Relaxed structures: Fd-3m C(110) on F-43m GaAs(110)

8 cells of C(110) on 3 of GaAs(110), with [001] along [1-1-2]; the film is strained by −2.8% and −2.8% in the plane and +0.4% along its normal. The learned potential PET-MAD placed the film on the substrate, for up to three pairs of terminations. DFT then relaxed up to 6 Å on each side of the interface, with the rest of the substrate held and the rest of the film rigid, and the same atoms of each slab alone.

The strained slab of Fd-3m C(110) alone (C176H16), relaxed in r2SCAN+rVV10:
192
Lattice="3.9949 5.6497 0 -7.9899 5.6497 0 0 0 26.88" pbc="T T F"
C 0.681 1.757 6.762
C -0.719 1.896 6.76
C -1.313 3.171 6.761
C -2.714 3.304 6.758
C -3.306 4.58 6.761
C 2.681 4.585 6.764
C -4.706 4.724 6.76
C 1.281 4.725 6.763
C -5.308 5.996 6.76
C 0.687 6 6.759
C -6.708 6.134 6.759
C -0.712 6.138 6.761
C -1.312 7.409 6.76
C -2.711 7.551 6.763
C -3.312 8.823 6.763
C -4.711 8.962 6.764
C -1.282 1.098 7.858
C -3.282 2.509 7.856
C 1.247 2.557 7.859
C -5.273 3.925 7.855
C 0.714 3.922 7.857
C -0.751 3.972 7.859
C -7.271 5.337 7.858
C -1.28 5.338 7.857
C -2.745 5.383 7.857
C 3.249 5.384 7.859
C -3.277 6.748 7.858
C -4.741 6.793 7.859
C 1.249 6.796 7.858
C -5.277 8.157 7.858
C -0.75 8.209 7.856
C -2.744 9.621 7.858
C -0.765 1.828 9.149
C -2.765 3.236 9.147
C -1.267 3.239 9.15
C -4.76 4.649 9.149
C -3.262 4.65 9.146
C 2.734 4.648 9.149
C 1.235 4.65 9.147
C -5.257 6.062 9.149
C -0.763 6.065 9.149
C 0.735 6.063 9.149
C -2.761 7.478 9.149
C -1.263 7.477 9.147
C -4.757 8.885 9.148
C -3.26 8.89 9.148
C 0.733 1.824 9.15
C -6.755 6.062 9.151
C -1.264 1.122 10.409
C -3.261 2.535 10.409
C 1.231 2.532 10.409
C -5.258 3.947 10.409
C -0.766 3.944 10.409
C 0.734 3.947 10.409
C -7.256 5.359 10.409
C -2.764 5.357 10.409
C -1.264 5.359 10.409
C 3.229 5.357 10.409
C -4.761 6.769 10.409
C -3.261 6.772 10.409
C 1.231 6.769 10.409
C -5.258 8.184 10.409
C -0.766 8.182 10.409
C -2.764 9.594 10.409
C -0.766 1.826 11.673
C 0.734 1.828 11.673
C -2.764 3.238 11.673
C -1.264 3.241 11.673
C -4.761 4.651 11.673
C -3.261 4.653 11.673
C 1.231 4.651 11.673
C 2.732 4.653 11.673
C -6.758 6.063 11.673
C -5.258 6.066 11.673
C -0.766 6.063 11.673
C 0.734 6.066 11.673
C -2.764 7.476 11.673
C -1.264 7.478 11.673
C -4.761 8.888 11.673
C -3.261 8.891 11.673
C -1.264 1.122 12.937
C -3.261 2.535 12.937
C 1.231 2.532 12.937
C -5.258 3.947 12.937
C -0.766 3.944 12.937
C 0.734 3.947 12.937
C -7.256 5.359 12.937
C -2.764 5.357 12.937
C -1.264 5.359 12.937
C 3.229 5.357 12.937
C -4.761 6.769 12.937
C -3.261 6.772 12.937
C 1.231 6.769 12.937
C -5.258 8.184 12.937
C -0.766 8.182 12.937
C -2.764 9.594 12.937
C -0.766 1.826 14.2
C 0.734 1.828 14.2
C -2.764 3.238 14.2
C -1.264 3.241 14.2
C -4.761 4.651 14.2
C -3.261 4.653 14.2
C 1.231 4.651 14.2
C 2.732 4.653 14.2
C -6.758 6.063 14.2
C -5.258 6.066 14.2
C -0.766 6.063 14.2
C 0.734 6.066 14.2
C -2.764 7.476 14.2
C -1.264 7.478 14.2
C -4.761 8.888 14.2
C -3.261 8.891 14.2
C -1.264 1.122 15.464
C -3.261 2.535 15.464
C 1.231 2.532 15.464
C -5.258 3.947 15.464
C -0.766 3.944 15.464
C 0.734 3.947 15.464
C -7.256 5.359 15.464
C -2.764 5.357 15.464
C -1.264 5.359 15.464
C 3.229 5.357 15.464
C -4.761 6.769 15.464
C -3.261 6.772 15.464
C 1.231 6.769 15.464
C -5.258 8.184 15.464
C -0.766 8.182 15.464
C -2.764 9.594 15.464
C -0.766 1.825 16.723
C 0.734 1.829 16.723
C -2.764 3.238 16.723
C -1.263 3.241 16.723
C -4.761 4.65 16.723
C -3.261 4.654 16.723
C 1.231 4.65 16.723
C 2.732 4.654 16.723
C -6.759 6.063 16.723
C -5.258 6.066 16.723
C -0.766 6.063 16.723
C 0.734 6.066 16.723
C -2.764 7.475 16.723
C -1.263 7.478 16.723
C -4.761 8.888 16.723
C -3.261 8.891 16.723
C -1.264 1.121 17.984
C -3.261 2.534 17.984
C 1.232 2.533 17.984
C -5.259 3.946 17.984
C -0.765 3.946 17.984
C 0.734 3.946 17.984
C -7.256 5.359 17.984
C -2.763 5.358 17.984
C -1.264 5.359 17.984
C 3.23 5.358 17.984
C -4.76 6.771 17.984
C -3.261 6.771 17.984
C 1.232 6.771 17.984
C -5.259 8.184 17.984
C -0.765 8.183 17.984
C -2.763 9.595 17.984
C -0.759 1.836 19.226
C 0.728 1.82 19.226
C -2.756 3.248 19.226
C -1.269 3.232 19.226
C -3.267 4.645 19.226
C 2.726 4.645 19.226
C -4.754 4.66 19.226
C 1.239 4.66 19.226
C -6.751 6.073 19.226
C -5.264 6.057 19.226
C -0.759 6.073 19.226
C 0.728 6.057 19.226
C -2.756 7.485 19.226
C -1.269 7.47 19.226
C -4.754 8.898 19.226
C -3.267 8.882 19.226
H -1.109 1.34 20.129
H 1.078 2.32 20.127
H -3.107 2.752 20.129
H -0.919 3.732 20.127
H -5.104 4.165 20.129
H 0.888 4.165 20.129
H -2.917 5.144 20.127
H 3.076 5.144 20.127
H -7.101 5.577 20.129
H -1.109 5.577 20.129
H -4.914 6.557 20.127
H 1.078 6.557 20.127
H -3.107 6.99 20.129
H -0.919 7.969 20.127
H -5.104 8.402 20.129
H -2.917 9.382 20.127
